Relaxed structures from a DFT study of these cases:
- an O vacancy near the interface of amorphous SiO2 on amorphous InGaZnO4 (model 2)
- an O vacancy with added F near the interface of amorphous SiO2 on amorphous InGaZnO4 (model 2)

They can include metastable forms and reference structures, such as a clean host or a free molecule. Learned potentials proposed many of the starting structures, and made any amorphous part.

A periodic cell (FGa20In20O149Si35Zn20, charge +1), relaxed in HSE06:
245
Lattice="11 0 0 0 11 0 0 0 26.7144" pbc="T T T"
In 8.338 5.687 0.037
O 6.941 1.411 0.141
In 10.985 9.039 0.059
O 3.54 9.057 0.128
Zn 8.996 1.151 0.19
O 7.215 3.901 0.537
Zn 10.705 3.506 0.596
O 6.723 6.866 0.731
Zn 5.855 0.087 0.899
O 6.802 9.433 0.903
O 9.727 10.555 0.967
Ga 2.54 10.52 1.069
Zn 2.675 7.574 1.214
O 9.78 7.868 1.347
Zn 2.332 2.58 1.691
O 3.975 6.266 1.702
O 4.211 0.044 1.779
O 9.504 2.4 1.758
O 1.46 9.181 1.798
O 0.98 4.082 2.005
O 1.602 0.862 2.105
O 9.053 5.334 2.05
In 8.506 9.245 2.25
Zn 10.723 6.529 2.298
Zn 10.534 0.749 2.404
In 7.896 3.438 2.583
In 5.737 6.669 2.578
O 1.494 6.83 2.929
O 3.471 3.335 2.988
In 2.855 5.27 3.175
O 6.597 2.048 3.4
O 7.46 7.66 3.438
Ga 4.543 10.283 3.45
O 8.928 10.832 3.527
O 6.762 5.092 3.63
Ga 1.621 8.583 3.615
O 3.516 8.782 3.723
In 0.074 3.618 3.793
Ga 8.494 6.005 3.781
O 6.335 10.222 3.761
Zn 4.793 2.419 4.011
Zn 1.899 0.763 4.121
O 0.204 1.658 4.26
Ga 7.359 0.68 4.401
O 9.156 4.053 4.369
O 4.432 6.278 4.417
O 10.064 6.717 4.399
O 3.808 0.639 4.483
O 0.893 10.003 4.591
Zn 10.098 0.137 5.132
O 1.523 4.662 5.066
Zn 6.871 8.699 5.086
Ga 5.744 5.164 5.303
Ga 3.703 7.731 5.449
O 1.772 7.79 5.529
O 8.611 1.34 5.643
O 4.565 3.694 5.575
O 5.025 9.021 5.95
Ga 2.771 3.699 6.107
In 0.24 6.359 6.079
O 6.629 6.726 6.131
O 8.275 9.576 6.102
O 6.141 0.976 6.244
In 9.011 3.24 6.373
O 7.049 4.226 6.38
Ga 1.081 9.494 6.439
In 4.296 0.047 6.469
O 2.491 1.88 6.479
O 0.025 0.01 6.91
O 9.545 5.308 7.077
O 3.932 6.75 7.06
Zn 6.144 2.71 7.242
O 2.684 9.876 7.245
Zn 7.83 0.392 7.265
Ga 7.73 5.785 7.304
Ga 0.901 1.517 7.423
O 10.853 3.012 7.387
O 10.843 8.354 7.423
Zn 5.563 7.766 7.476
Ga 9.02 8.828 7.557
O 2.772 4.199 7.868
O 8.014 2.298 8.131
O 1.016 6.138 8.164
O 8.196 7.38 8.333
Ga 2.93 5.997 8.372
O 4.373 0.579 8.546
Zn 3.339 2.443 8.544
Zn 10.892 4.561 8.551
O 8.365 10.128 8.766
O 5.251 3.077 8.939
O 7.172 5.214 9.044
O 5.424 8.78 9.034
O 1.677 1.536 9.126
In 3.514 9.658 9.142
Ga 0.602 7.827 9.203
O 2.523 7.737 9.567
Ga 8.545 2.732 9.819
O 4.118 5.752 9.842
Ga 8.657 6.186 9.827
Ga 5.605 4.653 9.876
O 0.482 9.589 10.01
Zn 9.821 10.605 9.997
O 9.916 1.548 10.208
O 9.502 4.4 10.15
O 10.273 7.099 10.235
In 5.218 1.252 10.307
In 7.047 9.033 10.25
Ga 0.651 2.022 10.538
O 1.151 3.771 10.945
O 7.233 2.123 11.023
O 3.451 10.601 11.006
O 7.821 7.203 11.142
Ga 3.606 7.077 11.156
O 4.249 2.82 11.323
O 6.075 10.629 11.332
O 8.728 9.784 11.502
Ga 2.828 3.879 11.745
O 6.138 4.861 11.68
In 1.531 10.103 11.719
O 5.189 7.92 11.835
Zn 10.663 4.681 11.913
O 0.908 1.089 12.084
In 9.623 7.968 12.217
O 3.032 5.667 12.306
O 2.646 8.286 12.288
In 7.646 0.478 12.396
Zn 5.976 3.163 12.401
In 6.543 6.592 12.707
In 4.359 9.701 12.717
O 10.745 6.316 12.833
Zn 1.407 7.096 13.245
O 0.292 9.045 13.31
O 2.612 3.42 13.516
O 6.255 1.792 13.595
O 10.412 3.377 13.666
O 8.111 7.546 13.775
O 2.38 10.559 13.768
In 1.053 2.008 13.906
O 8.849 0.502 13.955
F 8.349 4.813 13.998
O 5.508 10.433 14.222
In 3.416 5.103 14.358
O 5.284 6.21 14.416
Si 1.119 9.864 14.481
Si 5.605 0.923 14.816
Si 9.408 3.907 14.814
O 0.121 0.039 15.012
O 2.148 6.545 15.113
Si 9.495 10.815 15.215
O 4.171 1.531 15.265
Si 8.202 7.952 15.346
O 9.118 9.265 15.414
O 8.433 2.855 15.527
Si 5.331 7.208 15.735
O 4.065 8.21 15.657
O 1.658 2.408 15.766
O 6.655 8.09 15.827
O 1.494 8.959 15.75
O 10.133 4.745 15.995
O 6.583 1.061 16.107
Si 2.547 7.797 16.088
Si 3.18 2.394 16.18
O 3.886 3.971 16.188
O 8.846 6.901 16.354
O 9.127 0.56 16.591
Si 7.991 1.698 16.573
O 5.121 6.184 16.963
Si 9.498 5.685 17.167
Si 4.698 4.709 17.452
O 3.197 1.951 17.715
O 2.542 7.536 17.658
O 5.986 3.864 17.83
O 8.367 4.904 18.003
O 7.953 2.285 18.07
O 10.572 6.247 18.22
O 0.769 0.798 18.437
Si 7.43 3.722 18.559
O 3.696 4.804 18.68
Si 2.039 1.779 18.825
Si 2.604 7.93 19.228
O 1.427 3.2 19.283
O 9.89 9.782 19.278
O 3.019 9.465 19.475
Si 10.874 0.059 19.584
Si 10.888 6.579 19.781
O 1.174 7.541 19.839
O 2.906 1.086 20.005
O 3.693 7.044 19.999
O 7.339 3.773 20.157
Si 3.832 5.456 20.165
O 9.941 1.145 20.363
O 0.15 5.16 20.532
O 9.728 7.454 20.501
Si 2.574 10.605 20.546
Si 9.314 9.013 20.631
O 0.978 10.508 20.642
Si 1.287 4.009 20.679
O 5.288 5.248 20.744
O 2.679 4.762 21.042
O 7.722 9.071 20.971
Si 6.498 4.42 21.38
Si 9.404 0.613 21.805
O 1.01 2.889 21.805
O 7.786 0.553 21.915
O 9.836 10.007 21.856
O 3.204 10.462 21.994
O 7.383 5.445 22.217
Si 7.262 10.025 22.229
O 5.85 3.246 22.267
O 5.673 9.892 22.31
O 10.043 1.552 22.945
Si 4.419 10.604 23.019
Si 0.468 2.285 23.189
O 4.864 1.102 23.394
O 9.63 4.988 23.401
O 8.806 7.394 23.362
Si 8.264 5.867 23.495
Si 5.289 2.627 23.622
O 7.852 9.725 23.719
O 1.381 1.228 24.026
O 3.937 3.363 24.183
O 0.48 3.491 24.247
O 0.938 6.014 24.285
Si 8.873 8.648 24.381
O 3.929 9.902 24.374
Si 10.778 4.904 24.501
O 6.437 2.809 24.76
O 3.219 7.347 24.796
O 10.307 9.148 24.843
O 7.527 5.608 24.878
Si 2.057 6.382 25.388
Si 4.017 8.644 25.362
O 5.591 8.285 25.458
Si 1.196 1.275 25.646
Si 3.449 3.53 25.707
O 8.174 8.146 25.788
O 2.757 4.97 25.914
O 10.214 4.917 26.042
O 10.777 1.829 26.185
O 1.532 10.816 26.243
O 2.361 2.378 26.251
Si 6.333 2.87 26.375
Si 6.754 8.209 26.54
O 1.31 7.155 26.591
O 4.735 3.167 26.669

A periodic cell (FGa20In20O149Si35Zn20, charge +1), relaxed in HSE06:
245
Lattice="11 0 0 0 11 0 0 0 26.7144" pbc="T T T"
In 8.352 5.693 0.026
In 0.008 9.053 0.059
O 3.555 9.075 0.133
Zn 9.013 1.163 0.201
O 6.958 1.419 0.164
O 7.223 3.915 0.542
Zn 10.725 3.518 0.605
O 6.727 6.867 0.719
Zn 5.876 0.084 0.91
O 6.84 9.44 0.892
O 9.758 10.57 0.97
Ga 2.553 10.547 1.093
Zn 2.696 7.6 1.229
O 9.8 7.88 1.343
Zn 2.345 2.593 1.727
O 3.987 6.281 1.714
O 4.235 0.049 1.786
O 9.518 2.417 1.752
O 1.476 9.199 1.805
O 0.995 4.106 2.02
O 9.066 5.353 2.047
O 1.639 0.876 2.149
In 8.531 9.255 2.248
Zn 10.745 6.543 2.294
Zn 10.573 0.768 2.407
In 7.918 3.457 2.583
In 5.756 6.676 2.576
O 1.506 6.856 2.948
O 3.476 3.356 3.031
In 2.863 5.294 3.19
O 6.618 2.066 3.393
O 7.476 7.671 3.433
Ga 4.56 10.291 3.461
O 8.94 10.844 3.518
O 6.776 5.106 3.638
Ga 1.637 8.618 3.622
O 3.534 8.787 3.723
In 0.095 3.644 3.815
Ga 8.514 6.024 3.781
O 6.357 10.228 3.756
Zn 4.819 2.425 4.016
Zn 1.921 0.853 4.235
O 0.166 1.674 4.227
Ga 7.383 0.692 4.379
O 9.172 4.092 4.377
O 4.447 6.286 4.431
O 10.079 6.74 4.41
O 3.864 0.65 4.495
O 0.922 10.036 4.608
Zn 10.098 0.143 5.123
O 1.544 4.688 5.093
Zn 6.883 8.715 5.083
Ga 5.759 5.184 5.309
Ga 3.715 7.745 5.449
O 1.791 7.814 5.546
O 8.619 1.376 5.625
O 4.602 3.686 5.608
O 5.027 9.044 5.953
Ga 2.791 3.66 6.106
In 0.265 6.374 6.082
O 6.64 6.772 6.136
O 8.306 9.597 6.072
O 6.157 0.995 6.253
O 2.356 1.861 6.251
In 9.015 3.28 6.37
O 7.069 4.279 6.397
Ga 1.097 9.521 6.446
In 4.313 0.081 6.495
O 0.001 0.017 6.912
O 9.556 5.369 7.118
O 3.945 6.75 7.067
Zn 7.849 0.434 7.242
Zn 6.134 2.742 7.208
Ga 7.741 5.847 7.31
O 2.694 9.915 7.26
Ga 0.888 1.549 7.365
O 10.848 3.06 7.386
O 10.873 8.361 7.433
Zn 5.551 7.801 7.477
Ga 9.062 8.87 7.525
O 2.826 4.149 7.871
O 8.032 2.326 8.111
O 1.06 6.143 8.189
Ga 2.955 5.961 8.358
O 8.203 7.467 8.358
O 4.379 0.65 8.575
Zn 10.903 4.585 8.587
O 8.4 10.178 8.731
Zn 3.337 2.554 8.864
O 1.65 1.529 9.048
O 5.434 3.095 8.981
O 5.419 8.829 9.028
O 7.157 5.327 9.055
Ga 0.628 7.842 9.213
In 3.513 9.738 9.159
O 2.545 7.785 9.605
Ga 8.58 2.75 9.782
Ga 8.676 6.226 9.824
Ga 5.623 4.694 9.866
O 4.094 5.736 9.863
Zn 9.884 10.624 9.938
O 0.522 9.602 10.005
O 9.924 1.558 10.148
In 7.111 9.047 10.144
O 9.459 4.429 10.164
O 10.289 7.119 10.245
In 5.289 1.329 10.331
Ga 0.657 2.05 10.464
O 3.806 2.731 10.856
O 1.06 3.83 10.87
O 3.44 10.63 11.043
O 7.347 2.145 11.095
Ga 3.542 7.123 11.148
O 7.813 7.225 11.149
O 6.112 10.64 11.283
O 8.77 9.783 11.448
Ga 2.762 3.962 11.641
O 6.053 4.827 11.721
O 5.16 7.898 11.789
In 1.516 10.135 11.753
O 0.847 1.107 11.997
Zn 10.637 4.66 11.954
In 9.61 7.959 12.232
O 2.922 5.729 12.277
In 7.709 0.405 12.374
O 2.654 8.37 12.379
Zn 6.518 3.271 12.549
In 4.434 9.698 12.627
In 6.502 6.611 12.682
O 10.725 6.308 12.854
Zn 1.385 7.117 13.253
O 0.225 9.069 13.294
O 2.714 3.406 13.396
O 6.241 1.758 13.524
O 10.468 3.265 13.652
In 1.23 1.922 13.833
O 8.109 7.397 13.798
O 2.099 10.804 13.865
F 8.278 4.464 14.021
O 8.449 0.027 14.154
O 5.37 10.455 14.223
In 3.389 5.09 14.319
O 5.24 6.208 14.392
Si 0.936 9.911 14.527
Si 5.541 0.952 14.769
Si 9.481 3.707 14.846
O 2.122 6.525 15.092
O 10.863 10.951 15.143
O 4.114 1.607 15.171
Si 8.147 7.752 15.387
Si 9.301 10.535 15.383
O 8.65 2.568 15.611
O 4.014 8.229 15.606
O 9.206 8.935 15.595
O 1.651 2.532 15.698
Si 5.273 7.225 15.702
O 1.447 8.947 15.7
O 6.604 8.099 15.763
O 10.139 4.669 15.965
Si 2.505 7.799 16.044
O 6.455 1.143 16.089
Si 3.161 2.445 16.152
O 3.892 4.001 16.188
O 8.539 6.578 16.395
Si 7.915 1.537 16.64
O 8.832 0.225 16.756
O 5.058 6.235 16.953
Si 9.489 5.547 17.179
Si 4.747 4.73 17.428
O 2.505 7.543 17.615
O 3.168 1.923 17.658
O 6.111 3.959 17.681
O 7.832 2.143 18.124
O 8.585 4.651 18.15
O 10.545 6.296 18.137
O 0.753 0.794 18.422
Si 7.429 3.628 18.575
O 3.829 4.719 18.722
Si 2.034 1.766 18.796
Si 2.585 7.923 19.185
O 1.438 3.193 19.254
O 9.897 9.776 19.277
O 3.007 9.453 19.448
Si 10.873 0.055 19.582
Si 10.866 6.578 19.717
O 1.159 7.53 19.801
O 3.686 7.028 19.922
O 2.917 1.075 19.963
O 7.186 3.718 20.147
Si 3.842 5.455 20.174
O 9.944 1.14 20.365
O 0.122 5.147 20.446
O 9.713 7.444 20.462
Si 2.584 10.6 20.522
Si 1.268 4.011 20.643
Si 9.315 9.006 20.623
O 0.989 10.515 20.634
O 5.253 5.316 20.877
O 2.645 4.786 21.009
O 7.726 9.071 20.975
Si 6.46 4.414 21.412
Si 9.421 0.603 21.812
O 1 2.902 21.785
O 9.849 9.995 21.85
O 7.803 0.549 21.93
O 3.227 10.466 21.963
O 7.439 5.391 22.196
Si 7.275 10.022 22.241
O 5.821 3.242 22.3
O 5.686 9.895 22.325
O 10.069 1.542 22.946
Si 4.419 10.598 23.017
Si 0.49 2.291 23.183
O 8.814 7.384 23.345
O 4.85 1.093 23.418
O 9.676 4.994 23.393
Si 8.296 5.848 23.481
Si 5.275 2.616 23.654
O 7.872 9.714 23.724
O 1.404 1.237 24.028
O 3.929 3.36 24.215
O 0.513 3.496 24.243
O 0.97 6.018 24.301
Si 8.892 8.63 24.376
O 3.904 9.883 24.354
Si 10.811 4.907 24.506
O 6.431 2.798 24.782
O 3.252 7.333 24.825
O 10.326 9.127 24.841
O 7.555 5.582 24.859
Si 2.079 6.384 25.415
Si 4.029 8.651 25.37
O 5.611 8.32 25.454
Si 1.209 1.286 25.651
Si 3.454 3.532 25.742
O 8.191 8.117 25.78
O 10.234 4.921 26.041
O 2.765 4.971 25.953
O 10.788 1.843 26.181
O 2.367 2.382 26.276
O 1.543 10.83 26.259
Si 6.341 2.872 26.396
Si 6.774 8.214 26.534
O 1.328 7.166 26.609
O 4.743 3.168 26.699
